Relaxed crystal structures

SrPd4Si4 (I4/m), relaxed in r2SCAN:
{"group": "I4/m", "cell": {"a": 8.35, "c": 4.597}, "sites": [["Sr", "2a", 0, 0, 0], ["Pd", "8h", 0.19, 0.3331, 0], ["Si", "8h", 0.1119, 0.6134, 0]]}

Pd4CdSi2 (P42/mnm), relaxed in r2SCAN:
{"group": "P4_2/mnm", "cell": {"a": 8.497, "c": 3.004}, "sites": [["Cd", "2a", 0, 0, 0], ["Pd", "8i", 0.2043, 0.5396, 0], ["Si", "4f", 0.2616, 0.2616, 0]]}

MgPd4Si2 (P42/mnm), no spin, relaxed in r2SCAN:
{"group": "P4_2/mnm", "cell": {"a": 7.868, "c": 3.543}, "sites": [["Mg", "2a", 0, 0, 0], ["Pd", "8i", 0.1941, 0.5545, 0], ["Si", "4f", 0.2552, 0.2552, 0]]}
